Relaxed structures from a DFT study of these cases:
- the reaction C2H5O* + H2O → EtOH + OH* at a full inhibitor layer of ethanol (bound by EtOH → C2H5O* + ½ H2; 4.7 per nm²) on bare Cu(111)
- H2O adsorbed on a full inhibitor layer of ethanol (bound by EtOH → C2H5O* + ½ H2; 4.7 per nm²) on bare Cu(111)

They can include metastable forms and reference structures, such as a clean host or a free molecule. Learned potentials proposed many of the starting structures, and made any amorphous part.

A slab (C14Cu108H37O8), relaxed in r2SCAN+rVV10 with the first 54 atoms held:
167
Lattice="13.0813 0 0 -6.5407 11.3288 0 0 0 25" pbc="T T F"
Cu 2.907 0 6
Cu 7.267 0 6
Cu 11.628 0 6
Cu 0.727 1.259 6
Cu 5.087 1.259 6
Cu 9.448 1.259 6
Cu -1.454 2.518 6
Cu 2.907 2.518 6
Cu 7.267 2.518 6
Cu 0.727 3.776 6
Cu 5.087 3.776 6
Cu 9.448 3.776 6
Cu -1.454 5.035 6
Cu 2.907 5.035 6
Cu 7.267 5.035 6
Cu -3.634 6.294 6
Cu 0.727 6.294 6
Cu 5.087 6.294 6
Cu -1.454 7.553 6
Cu 2.907 7.553 6
Cu 7.267 7.553 6
Cu -3.634 8.811 6
Cu 0.727 8.811 6
Cu 5.087 8.811 6
Cu -5.814 10.07 6
Cu -1.453 10.07 6
Cu 2.907 10.07 6
Cu 1.454 0 8.056
Cu 5.814 0 8.056
Cu 10.174 0 8.056
Cu -0.727 1.259 8.056
Cu 3.634 1.259 8.056
Cu 7.994 1.259 8.056
Cu 1.454 2.518 8.056
Cu 5.814 2.518 8.056
Cu 10.174 2.518 8.056
Cu -0.727 3.776 8.056
Cu 3.634 3.776 8.056
Cu 7.994 3.776 8.056
Cu -2.907 5.035 8.056
Cu 1.454 5.035 8.056
Cu 5.814 5.035 8.056
Cu -0.727 6.294 8.056
Cu 3.634 6.294 8.056
Cu 7.994 6.294 8.056
Cu -2.907 7.553 8.056
Cu 1.454 7.553 8.056
Cu 5.814 7.553 8.056
Cu -5.087 8.811 8.056
Cu -0.727 8.811 8.056
Cu 3.634 8.811 8.056
Cu -2.907 10.07 8.056
Cu 1.454 10.07 8.056
Cu 5.814 10.07 8.056
Cu 2.178 1.249 10.1
Cu 6.51 1.244 10.08
Cu 10.912 1.252 10.118
Cu -0.032 2.541 10.148
Cu 4.337 2.491 10.091
Cu 8.718 2.516 10.073
Cu 2.158 3.742 10.125
Cu 6.539 3.778 10.1
Cu 10.886 3.777 10.121
Cu -0.018 5.031 10.119
Cu 4.354 5.011 10.055
Cu 8.719 5.007 10.14
Cu -2.2 6.303 10.115
Cu 2.174 6.285 10.096
Cu 6.549 6.276 10.084
Cu 0.017 7.533 10.145
Cu 8.71 7.534 10.078
Cu 4.356 7.55 10.11
Cu -2.181 8.804 10.071
Cu 2.167 8.795 10.126
Cu 6.535 8.792 10.111
Cu -0.005 10.03 10.118
Cu -4.382 10.087 10.121
Cu 4.354 10.057 10.11
Cu -2.183 11.306 10.123
Cu 2.183 11.3 10.074
Cu 6.525 11.317 10.081
Cu 7.258 0.024 12.076
Cu 11.6 0.048 12.15
Cu 9.395 1.221 12.058
Cu 0.703 1.279 12.071
Cu 7.244 2.486 12.092
Cu 5.084 3.757 12.089
Cu 2.975 4.998 12.073
Cu -1.509 5.08 12.108
Cu 5.078 6.237 12.076
Cu -1.484 7.534 12.114
Cu 7.239 7.558 12.117
Cu 5.065 8.722 12.148
Cu -3.657 8.813 12.051
Cu -1.473 10.092 12.147
Cu 2.897 10.127 12.146
Cu 5.143 1.259 12.151
Cu 2.887 2.541 12.188
Cu 11.62 2.514 12.224
Cu 9.399 3.714 12.181
Cu 0.72 3.757 12.224
Cu 7.212 4.933 12.188
Cu -3.64 6.305 12.15
Cu 0.778 6.266 12.159
Cu 2.951 7.463 12.165
Cu 0.764 8.806 12.234
Cu -5.778 10.07 12.153
Cu -3.676 11.278 12.179
O 3.676 1.198 13.532
O 7.909 6.275 13.511
O -0.883 8.779 13.545
O 2.4 8.788 13.549
O 5.772 10.045 13.484
O 10.438 3.048 13.815
O 0.832 5.09 13.798
O -1.68 5.378 14.195
H 9.488 1.26 14.262
H -2.069 4.463 14.3
H -0.689 5.265 14.274
H 2.79 4.983 14.494
H -3.029 7.616 14.664
C 9.916 2.145 14.773
H 5.79 2.242 14.849
H 5.559 6.578 14.782
H -3.19 9.385 14.779
H -0.094 0.852 14.939
C 3.969 1.102 14.922
H 1.644 2.804 14.89
C 1.751 4.945 14.87
C 7.7 6.367 14.917
C -1.173 8.632 14.93
C 5.895 10.1 14.898
H -5.266 11.062 14.878
H 8.05 3.182 14.961
H 6.112 4.912 14.993
C 2.301 8.745 14.963
H 1.126 10.546 15.027
H 4.487 0.15 15.103
H 4.34 3.208 15.153
H 7.882 7.402 15.228
H 1.511 8.037 15.236
C -2.658 8.51 15.17
C 6.296 5.947 15.292
H -0.672 7.727 15.295
H 6.278 9.135 15.254
H 4.899 10.245 15.332
C -6.259 11.222 15.31
H 10.738 1.775 15.403
C 4.831 2.258 15.376
H 8.443 5.736 15.418
H 3.245 8.359 15.373
H 2.839 10.792 15.368
H 3.027 1.081 15.482
H -0.759 9.493 15.469
C 1.998 10.116 15.528
C 8.843 2.8 15.613
C 1.5 3.636 15.587
H 1.631 5.793 15.559
H 0.472 3.595 15.957
H 9.254 3.636 16.184
H -2.876 8.417 16.239
H 8.402 2.084 16.312
H 2.181 3.508 16.433
H 6.142 6.033 16.371
H -6.166 11.279 16.398
H 5.021 2.205 16.451
H 1.796 10.061 16.602

A slab (C14Cu108H37O8), relaxed in r2SCAN+rVV10 with the first 54 atoms held:
167
Lattice="13.0813 0 0 -6.5407 11.3288 0 0 0 25" pbc="T T F"
Cu 2.907 0 6
Cu 7.267 0 6
Cu 11.628 0 6
Cu 0.727 1.259 6
Cu 5.087 1.259 6
Cu 9.448 1.259 6
Cu -1.454 2.518 6
Cu 2.907 2.518 6
Cu 7.267 2.518 6
Cu 0.727 3.776 6
Cu 5.087 3.776 6
Cu 9.448 3.776 6
Cu -1.454 5.035 6
Cu 2.907 5.035 6
Cu 7.267 5.035 6
Cu -3.634 6.294 6
Cu 0.727 6.294 6
Cu 5.087 6.294 6
Cu -1.454 7.553 6
Cu 2.907 7.553 6
Cu 7.267 7.553 6
Cu -3.634 8.811 6
Cu 0.727 8.811 6
Cu 5.087 8.811 6
Cu -5.814 10.07 6
Cu -1.453 10.07 6
Cu 2.907 10.07 6
Cu 1.454 0 8.056
Cu 5.814 0 8.056
Cu 10.174 0 8.056
Cu -0.727 1.259 8.056
Cu 3.634 1.259 8.056
Cu 7.994 1.259 8.056
Cu 1.454 2.518 8.056
Cu 5.814 2.518 8.056
Cu 10.174 2.518 8.056
Cu -0.727 3.776 8.056
Cu 3.634 3.776 8.056
Cu 7.994 3.776 8.056
Cu -2.907 5.035 8.056
Cu 1.454 5.035 8.056
Cu 5.814 5.035 8.056
Cu -0.727 6.294 8.056
Cu 3.634 6.294 8.056
Cu 7.994 6.294 8.056
Cu -2.907 7.553 8.056
Cu 1.454 7.553 8.056
Cu 5.814 7.553 8.056
Cu -5.087 8.811 8.056
Cu -0.727 8.811 8.056
Cu 3.634 8.811 8.056
Cu -2.907 10.07 8.056
Cu 1.454 10.07 8.056
Cu 5.814 10.07 8.056
Cu 13.07 0.001 10.118
Cu 6.537 1.243 10.051
Cu 10.903 1.233 10.13
Cu 2.166 1.256 10.124
Cu -0.021 2.524 10.122
Cu 4.342 2.5 10.079
Cu 8.727 2.502 10.085
Cu 2.188 3.746 10.132
Cu 6.551 3.783 10.091
Cu 10.887 3.756 10.079
Cu 0 5.026 10.07
Cu 4.341 5.015 10.098
Cu 8.719 5.019 10.123
Cu -2.204 6.311 10.123
Cu 2.172 6.269 10.113
Cu 6.551 6.288 10.087
Cu -0.002 7.546 10.138
Cu 4.339 7.531 10.075
Cu 8.708 7.536 10.096
Cu -2.192 8.804 10.085
Cu 2.156 8.787 10.118
Cu 6.557 8.801 10.115
Cu -0.009 10.031 10.107
Cu -4.388 10.098 10.146
Cu 4.344 10.061 10.096
Cu -2.195 11.301 10.117
Cu 2.191 11.313 10.117
Cu 5.076 8.736 12.044
Cu 7.245 0.016 12.071
Cu 0.695 1.312 12.114
Cu 5.149 1.253 12.066
Cu -1.449 2.532 12.149
Cu 7.239 2.496 12.081
Cu 0.701 3.76 12.121
Cu 5.114 3.752 12.1
Cu 9.412 3.789 12.13
Cu -1.482 5.034 12.054
Cu 0.674 6.303 12.122
Cu 5.092 6.257 12.081
Cu 2.955 7.47 12.142
Cu -3.675 8.827 12.066
Cu -1.484 10.105 12.147
Cu 9.383 1.193 12.168
Cu 2.985 2.496 12.191
Cu 3.01 4.989 12.195
Cu 7.22 4.963 12.161
Cu -3.606 6.287 12.184
Cu -1.508 7.503 12.171
Cu 7.232 7.576 12.178
Cu 0.737 8.818 12.226
Cu 2.895 10.077 12.157
Cu 7.253 10.064 12.22
Cu -3.643 11.31 12.215
Cu 5.044 11.283 12.16
O 10.117 2.497 13.507
O 1.454 5.041 13.472
O 7.957 6.235 13.538
O 2.331 8.726 13.557
O -0.921 8.811 13.566
O 3.095 1.24 13.822
O 6.039 10.659 13.795
O 0.581 1.612 14.202
H 0.151 0.713 14.29
H 5.106 1.002 14.311
H 1.563 1.463 14.306
H 5.136 8.883 14.383
H -3.135 7.842 14.694
H -3.244 9.609 14.679
C 4.126 1.188 14.796
H 7.907 3.213 14.83
C 5.617 9.78 14.82
H 8.059 1.462 14.919
C 9.942 2.513 14.918
H 4.32 3.32 14.913
H -0.578 3.968 14.856
H 6.104 4.798 14.874
C 1.316 4.957 14.887
H -0.693 5.741 14.881
C 7.869 6.03 14.944
C -1.253 8.831 14.946
C 2.224 8.769 14.968
H 7.539 8.877 15.022
H 1.061 10.57 14.955
H 5.778 6.522 15.07
H 2.796 10.834 15.119
H 1.843 4.062 15.23
H 8.55 5.215 15.219
C -2.747 8.756 15.153
H 10.521 1.684 15.349
C 8.478 2.4 15.287
H 10.363 3.447 15.31
C -0.143 4.879 15.274
H 1.805 5.832 15.333
H 1.405 8.112 15.283
C 6.452 5.711 15.363
H -0.765 7.98 15.439
H 3.149 8.376 15.411
H -0.854 9.749 15.394
C 1.971 10.187 15.427
H 4.857 10.28 15.435
H 3.941 0.332 15.46
H 8.219 6.93 15.457
C 4.198 2.47 15.593
C 6.802 9.367 15.662
H -5.807 10.242 16.115
H 3.285 2.62 16.174
H -3.003 8.751 16.217
H 5.048 2.453 16.281
H 8.344 2.446 16.371
H -0.26 4.854 16.361
H 6.388 5.576 16.446
H 6.508 8.676 16.457
H 1.859 10.248 16.513

A slab (C14Cu108H35O7), relaxed in r2SCAN+rVV10 with the first 54 atoms held:
164
Lattice="13.0813 0 0 -6.5407 11.3288 0 0 0 25" pbc="T T F"
Cu 2.907 0 6
Cu 7.267 0 6
Cu 11.628 0 6
Cu 0.727 1.259 6
Cu 5.087 1.259 6
Cu 9.448 1.259 6
Cu -1.454 2.518 6
Cu 2.907 2.518 6
Cu 7.267 2.518 6
Cu 0.727 3.776 6
Cu 5.087 3.776 6
Cu 9.448 3.776 6
Cu -1.454 5.035 6
Cu 2.907 5.035 6
Cu 7.267 5.035 6
Cu -3.634 6.294 6
Cu 0.727 6.294 6
Cu 5.087 6.294 6
Cu -1.454 7.553 6
Cu 2.907 7.553 6
Cu 7.267 7.553 6
Cu -3.634 8.811 6
Cu 0.727 8.811 6
Cu 5.087 8.811 6
Cu -5.814 10.07 6
Cu -1.453 10.07 6
Cu 2.907 10.07 6
Cu 1.454 0 8.056
Cu 5.814 0 8.056
Cu 10.174 0 8.056
Cu -0.727 1.259 8.056
Cu 3.634 1.259 8.056
Cu 7.994 1.259 8.056
Cu 1.454 2.518 8.056
Cu 5.814 2.518 8.056
Cu 10.174 2.518 8.056
Cu -0.727 3.776 8.056
Cu 3.634 3.776 8.056
Cu 7.994 3.776 8.056
Cu -2.907 5.035 8.056
Cu 1.454 5.035 8.056
Cu 5.814 5.035 8.056
Cu -0.727 6.294 8.056
Cu 3.634 6.294 8.056
Cu 7.994 6.294 8.056
Cu -2.907 7.553 8.056
Cu 1.454 7.553 8.056
Cu 5.814 7.553 8.056
Cu -5.087 8.811 8.056
Cu -0.727 8.811 8.056
Cu 3.634 8.811 8.056
Cu -2.907 10.07 8.056
Cu 1.454 10.07 8.056
Cu 5.814 10.07 8.056
Cu 6.513 1.247 10.079
Cu 10.895 1.239 10.136
Cu 2.174 1.258 10.076
Cu -0.03 2.523 10.133
Cu 4.349 2.504 10.097
Cu 8.716 2.506 10.08
Cu 2.175 3.761 10.111
Cu 6.523 3.785 10.126
Cu 10.885 3.752 10.082
Cu 0.004 5.02 10.078
Cu 4.346 5.003 10.112
Cu 8.714 5.017 10.124
Cu -2.198 6.302 10.121
Cu 2.181 6.282 10.105
Cu 6.55 6.286 10.077
Cu 0.006 7.542 10.137
Cu 8.714 7.534 10.09
Cu 4.354 7.557 10.11
Cu -2.179 8.803 10.082
Cu 2.155 8.795 10.118
Cu 6.534 8.791 10.122
Cu -0.007 10.028 10.115
Cu -4.389 10.063 10.086
Cu 4.35 10.058 10.113
Cu -2.166 11.309 10.12
Cu 2.186 11.323 10.114
Cu 6.519 11.309 10.08
Cu 7.233 0.022 12.075
Cu 11.615 0.027 12.149
Cu 0.729 1.245 12.08
Cu 2.86 2.457 12.131
Cu 7.245 2.489 12.071
Cu 9.422 3.792 12.118
Cu -1.472 5.02 12.058
Cu 2.981 5.03 12.148
Cu 0.686 6.282 12.113
Cu 5.094 6.268 12.073
Cu 2.95 7.497 12.147
Cu 7.261 7.563 12.125
Cu -3.647 8.824 12.059
Cu 2.889 10.109 12.13
Cu -3.659 11.303 12.084
Cu 5.096 1.223 12.178
Cu 9.381 1.213 12.182
Cu -1.406 2.511 12.195
Cu 0.701 3.706 12.173
Cu 5.098 3.781 12.202
Cu 7.225 4.961 12.173
Cu -3.594 6.287 12.188
Cu -1.494 7.487 12.156
Cu 5.086 8.737 12.168
Cu 0.743 8.815 12.232
Cu -5.756 10.072 12.157
Cu -1.504 10.107 12.183
O 10.123 2.536 13.519
O 1.483 5.04 13.48
O 7.927 6.283 13.527
O -0.859 8.773 13.541
O 5.813 10.076 13.523
O 4.268 2.493 13.563
O 2.391 8.788 13.561
H 7.937 3.451 14.768
H 5.612 6.792 14.793
H -5.128 11.136 14.81
H 4.254 0.164 14.898
H 0.04 0.916 14.915
C 9.951 2.705 14.919
C 1.42 5.1 14.899
H -0.708 5.425 14.938
C 7.722 6.375 14.93
H -2.706 7.367 14.892
C -0.995 8.66 14.948
H -3.106 9.088 14.948
C 6.032 10.16 14.926
H 3.014 11.032 14.862
H 8.049 1.704 15.005
C 4.11 2.307 14.963
H 6.001 5.079 14.977
C 2.566 8.931 14.959
H -0.225 3.73 15.088
H 1.305 10.664 15.105
H 5.796 0.985 15.171
H 3.038 2.311 15.201
H 10.393 3.667 15.211
H 1.706 6.11 15.217
H 3.584 8.615 15.224
C 8.485 2.663 15.295
H 2.158 4.402 15.312
C 6.283 6.086 15.297
H 8.004 7.384 15.259
H -0.318 7.873 15.304
C -2.419 8.326 15.332
H 6.44 9.201 15.272
C -6.105 11.29 15.278
C 4.731 1.002 15.415
H 10.506 1.912 15.439
C 0.031 4.751 15.386
H 8.396 5.667 15.431
H -0.682 9.605 15.411
H 5.068 10.311 15.425
C 2.32 10.362 15.381
H 4.571 3.155 15.487
H 1.87 8.262 15.479
H 0.571 0.026 16.361
H 8.35 2.801 16.371
H 6.131 6.169 16.377
H -2.532 8.265 16.418
H 4.612 0.864 16.493
H -0.037 4.829 16.474
H 2.444 10.489 16.46

A slab (C12Cu108H31O7), relaxed in r2SCAN+rVV10 with the first 54 atoms held:
158
Lattice="13.0813 0 0 -6.5407 11.3288 0 0 0 25" pbc="T T F"
Cu 2.907 0 6
Cu 7.267 0 6
Cu 11.628 0 6
Cu 0.727 1.259 6
Cu 5.087 1.259 6
Cu 9.448 1.259 6
Cu -1.454 2.518 6
Cu 2.907 2.518 6
Cu 7.267 2.518 6
Cu 0.727 3.776 6
Cu 5.087 3.776 6
Cu 9.448 3.776 6
Cu -1.454 5.035 6
Cu 2.907 5.035 6
Cu 7.267 5.035 6
Cu -3.634 6.294 6
Cu 0.727 6.294 6
Cu 5.087 6.294 6
Cu -1.454 7.553 6
Cu 2.907 7.553 6
Cu 7.267 7.553 6
Cu -3.634 8.811 6
Cu 0.727 8.811 6
Cu 5.087 8.811 6
Cu -5.814 10.07 6
Cu -1.453 10.07 6
Cu 2.907 10.07 6
Cu 1.454 0 8.056
Cu 5.814 0 8.056
Cu 10.174 0 8.056
Cu -0.727 1.259 8.056
Cu 3.634 1.259 8.056
Cu 7.994 1.259 8.056
Cu 1.454 2.518 8.056
Cu 5.814 2.518 8.056
Cu 10.174 2.518 8.056
Cu -0.727 3.776 8.056
Cu 3.634 3.776 8.056
Cu 7.994 3.776 8.056
Cu -2.907 5.035 8.056
Cu 1.454 5.035 8.056
Cu 5.814 5.035 8.056
Cu -0.727 6.294 8.056
Cu 3.634 6.294 8.056
Cu 7.994 6.294 8.056
Cu -2.907 7.553 8.056
Cu 1.454 7.553 8.056
Cu 5.814 7.553 8.056
Cu -5.087 8.811 8.056
Cu -0.727 8.811 8.056
Cu 3.634 8.811 8.056
Cu -2.907 10.07 8.056
Cu 1.454 10.07 8.056
Cu 5.814 10.07 8.056
Cu 2.168 1.242 10.057
Cu 6.512 1.247 10.081
Cu 10.896 1.241 10.134
Cu -0.027 2.523 10.135
Cu 4.359 2.5 10.098
Cu 8.717 2.505 10.078
Cu 2.171 3.772 10.087
Cu 6.525 3.783 10.121
Cu 10.887 3.753 10.081
Cu 0.003 5.024 10.083
Cu 4.347 4.992 10.125
Cu 8.714 5.018 10.123
Cu -2.201 6.303 10.124
Cu 2.178 6.282 10.107
Cu 6.545 6.285 10.076
Cu 0.002 7.542 10.143
Cu 8.712 7.535 10.092
Cu 4.353 7.555 10.109
Cu -2.181 8.805 10.082
Cu 2.152 8.794 10.117
Cu 6.533 8.793 10.121
Cu -0.011 10.028 10.113
Cu -4.387 10.063 10.092
Cu 4.348 10.057 10.111
Cu -2.163 11.321 10.143
Cu 2.186 11.322 10.114
Cu 6.519 11.311 10.083
Cu 2.878 0.001 12.11
Cu 7.229 0.018 12.065
Cu 11.614 0.027 12.143
Cu 0.741 1.251 12.091
Cu 2.869 2.466 12.051
Cu 7.265 2.487 12.053
Cu 9.427 3.793 12.116
Cu -1.474 5.022 12.06
Cu 0.677 6.289 12.131
Cu 5.081 6.255 12.072
Cu 2.942 7.483 12.14
Cu 7.254 7.562 12.124
Cu -3.653 8.83 12.062
Cu 2.89 10.106 12.132
Cu 5.056 1.232 12.245
Cu 9.385 1.207 12.175
Cu -1.405 2.515 12.2
Cu 0.709 3.709 12.169
Cu 5.062 3.764 12.22
Cu 2.962 5.003 12.155
Cu 7.219 4.962 12.155
Cu -3.601 6.287 12.192
Cu -1.502 7.491 12.163
Cu 5.081 8.728 12.164
Cu 0.734 8.82 12.235
Cu -5.756 10.079 12.161
Cu -1.513 10.115 12.179
O 10.1 2.521 13.52
O 1.467 5.038 13.493
O 7.906 6.27 13.519
O -0.887 8.794 13.543
O 2.379 8.772 13.542
O 5.804 10.065 13.509
O 5.093 2.521 13.767
H 4.291 2.499 14.302
H 7.841 3.442 14.647
H 1.081 0.273 14.82
H 5.587 6.797 14.766
H -3.231 9.041 14.823
H -0.53 0.998 14.903
H 7.914 1.696 14.874
C 9.839 2.675 14.911
C 1.448 4.936 14.91
H 5.936 5.069 14.943
C 7.684 6.339 14.924
H -2.706 7.35 14.884
C -1.099 8.774 14.947
C 6.005 10.175 14.914
H 2.988 10.953 14.931
H -0.365 3.79 14.99
C 2.504 8.86 14.95
H -0.61 5.54 15.095
H 1.268 10.609 15.129
C 8.353 2.644 15.194
H 10.274 3.628 15.24
H 2.094 4.098 15.205
H 3.506 8.513 15.239
H 6.645 9.346 15.241
C 0.09 0.176 15.275
H 1.88 5.851 15.333
C 6.235 6.07 15.269
H 7.982 7.334 15.273
C -2.512 8.351 15.28
H -0.891 9.773 15.349
C 0.038 4.716 15.41
H 8.338 5.607 15.415
H -0.384 8.074 15.398
H 1.778 8.183 15.416
H 5.037 10.068 15.416
C 2.271 10.281 15.414
H 10.351 1.87 15.455
H 8.153 2.776 16.261
H 6.074 6.151 16.347
H 0.19 0.277 16.359
H -2.675 8.34 16.361
H 0.013 4.647 16.501
H 2.376 10.371 16.498

A slab (C12Cu108H31O7), relaxed in r2SCAN+rVV10 with the first 54 atoms held:
158
Lattice="13.0813 0 0 -6.5407 11.3288 0 0 0 25" pbc="T T F"
Cu 2.907 0 6
Cu 7.267 0 6
Cu 11.628 0 6
Cu 0.727 1.259 6
Cu 5.087 1.259 6
Cu 9.448 1.259 6
Cu -1.454 2.518 6
Cu 2.907 2.518 6
Cu 7.267 2.518 6
Cu 0.727 3.776 6
Cu 5.087 3.776 6
Cu 9.448 3.776 6
Cu -1.454 5.035 6
Cu 2.907 5.035 6
Cu 7.267 5.035 6
Cu -3.634 6.294 6
Cu 0.727 6.294 6
Cu 5.087 6.294 6
Cu -1.454 7.552 6
Cu 2.907 7.552 6
Cu 7.267 7.552 6
Cu -3.634 8.811 6
Cu 0.727 8.811 6
Cu 5.087 8.811 6
Cu -5.814 10.07 6
Cu -1.454 10.07 6
Cu 2.907 10.07 6
Cu 1.454 0 8.056
Cu 5.814 0 8.056
Cu 10.174 0 8.056
Cu -0.727 1.259 8.056
Cu 3.634 1.259 8.056
Cu 7.994 1.259 8.056
Cu 1.454 2.518 8.056
Cu 5.814 2.518 8.056
Cu 10.174 2.518 8.056
Cu -0.727 3.776 8.056
Cu 3.634 3.776 8.056
Cu 7.994 3.776 8.056
Cu -2.907 5.035 8.056
Cu 1.454 5.035 8.056
Cu 5.814 5.035 8.056
Cu -0.727 6.294 8.056
Cu 3.634 6.294 8.056
Cu 7.994 6.294 8.056
Cu -2.907 7.552 8.056
Cu 1.454 7.552 8.056
Cu 5.814 7.552 8.056
Cu -5.087 8.811 8.056
Cu -0.727 8.811 8.056
Cu 3.634 8.811 8.056
Cu -2.907 10.07 8.056
Cu 1.454 10.07 8.056
Cu 5.814 10.07 8.056
Cu 6.512 1.247 10.081
Cu 10.894 1.24 10.135
Cu 2.173 1.26 10.081
Cu -0.03 2.523 10.131
Cu 4.347 2.503 10.105
Cu 8.717 2.506 10.08
Cu 2.176 3.758 10.109
Cu 6.526 3.786 10.122
Cu 10.887 3.754 10.083
Cu 0.005 5.023 10.081
Cu 4.348 5.005 10.104
Cu 8.718 5.018 10.123
Cu -2.197 6.304 10.125
Cu 2.178 6.281 10.103
Cu 6.553 6.288 10.075
Cu 0.005 7.542 10.146
Cu 8.715 7.534 10.091
Cu 4.354 7.558 10.106
Cu -2.178 8.802 10.082
Cu 2.154 8.796 10.117
Cu 6.535 8.792 10.122
Cu -0.006 10.028 10.112
Cu -4.388 10.064 10.087
Cu 4.348 10.058 10.112
Cu -2.167 11.312 10.122
Cu 2.185 11.324 10.115
Cu 6.518 11.309 10.079
Cu 7.232 0.022 12.076
Cu 11.61 0.026 12.145
Cu 0.723 1.243 12.081
Cu 2.848 2.451 12.149
Cu 7.248 2.489 12.067
Cu 9.425 3.791 12.12
Cu -1.472 5.021 12.062
Cu 2.984 5.025 12.131
Cu 0.685 6.282 12.132
Cu 5.096 6.271 12.065
Cu 2.948 7.491 12.136
Cu 7.261 7.566 12.127
Cu -3.648 8.825 12.059
Cu 2.887 10.11 12.136
Cu -3.659 11.304 12.088
Cu 5.096 1.22 12.197
Cu 9.38 1.211 12.179
Cu -1.411 2.512 12.196
Cu 0.696 3.708 12.163
Cu 5.11 3.79 12.187
Cu 7.232 4.965 12.167
Cu -3.596 6.286 12.191
Cu -1.495 7.488 12.172
Cu 5.082 8.735 12.163
Cu 0.737 8.818 12.237
Cu -5.757 10.075 12.16
Cu -1.503 10.108 12.168
O 4.292 2.544 13.547
O 10.108 2.525 13.524
O 1.51 5.01 13.473
O 7.92 6.283 13.529
O 2.382 8.769 13.545
O 5.801 10.068 13.512
O -0.889 8.799 13.551
H 4.296 2.49 14.507
H 7.898 3.423 14.744
H 1.236 0.046 14.827
H 5.611 6.824 14.787
H -3.268 9.001 14.773
H -0.27 0.966 14.928
C 9.904 2.664 14.922
C 1.524 4.915 14.889
C 7.708 6.357 14.932
H -2.662 7.346 14.944
C -1.129 8.852 14.949
C 5.997 10.159 14.918
H 7.99 1.672 14.958
H -0.396 3.97 15.028
H 5.954 5.1 14.964
C 2.506 8.833 14.954
H 2.945 10.936 14.981
H -0.453 5.736 15.117
H 10.343 3.617 15.245
H 2.083 4.012 15.17
H 3.516 8.506 15.237
H 1.232 10.551 15.154
C 0.243 0.069 15.288
C 8.43 2.622 15.268
H 2.063 5.781 15.293
C 6.261 6.098 15.289
H 8.012 7.352 15.279
C -2.525 8.377 15.283
H 6.524 9.256 15.254
H -0.984 9.884 15.292
H 10.443 1.857 15.438
C 0.112 4.851 15.429
H 8.363 5.625 15.424
H 1.796 8.129 15.406
C 2.239 10.239 15.443
H 5.018 10.175 15.41
H -0.387 8.223 15.458
H 8.278 2.747 16.344
H 0.36 0.143 16.373
H 6.107 6.182 16.368
H -2.71 8.423 16.36
H 0.107 4.795 16.52
H 2.332 10.309 16.53
